Relaxed crystal structures

Ni8Si2P (C2/m), relaxed in r2SCAN:
{"group": "C2/m", "cell": {"a": 13.155, "b": 3.771, "c": 5.087, "beta": 109.39}, "sites": [["Ni", "4i", 0.1041, 0, 0.4307], ["Ni", "4i", 0.1572, 0, 0.948], ["Ni", "4i", 0.2986, 0, 0.7221], ["Ni", "4i", 0.4808, 0, 0.2289], ["Si", "4i", 0.32, 0, 0.304], ["P", "2a", 0, 0, 0]]}

Ni7Si3 (C2/m), relaxed in r2SCAN:
{"group": "C2/m", "cell": {"a": 12.274, "b": 3.639, "c": 4.881, "beta": 103.72}, "sites": [["Ni", "2a", 0, 0, 0], ["Ni", "4i", 0.2067, 0, 0.6419], ["Ni", "4i", 0.3784, 0, 0.1253], ["Ni", "4i", 0.4162, 0, 0.6503], ["Si", "2c", 0, 0, 0.5], ["Si", "4i", 0.191, 0, 0.1609]]}

YNi6Si4 (P-6m2), relaxed in r2SCAN:
{"group": "P-6m2", "cell": {"a": 6.552, "c": 3.681}, "sites": [["Y", "1a", 0, 0, 0], ["Ni", "3j", 0.5352, 0.4648, 0], ["Ni", "3k", 0.2049, 0.7951, 0.5], ["Si", "1c", "1/3", "2/3", 0], ["Si", "3k", 0.8028, 0.1972, 0.5]]}

Ni8ZnSi2 (Immm), relaxed in r2SCAN:
{"group": "Immm", "cell": {"a": 3.665, "b": 6.223, "c": 10.593}, "sites": [["Ni", "4g", 0, 0.3029, 0], ["Ni", "4i", 0, 0, 0.1504], ["Ni", "8l", 0, 0.2201, 0.3383], ["Zn", "2b", 0, 0.5, 0.5], ["Si", "4j", 0.5, 0, 0.3092]]}

Ni8ZnSi2 (C2/m), relaxed in r2SCAN:
{"group": "C2/m", "cell": {"a": 12.322, "b": 3.607, "c": 5.649, "beta": 109.5}, "sites": [["Ni", "4i", 0.1007, 0, 0.469], ["Ni", "4i", 0.1784, 0, 0.9224], ["Ni", "4i", 0.3454, 0, 0.7767], ["Ni", "4i", 0.4602, 0, 0.2736], ["Si", "4i", 0.2841, 0, 0.3342], ["Zn", "2a", 0, 0, 0]]}
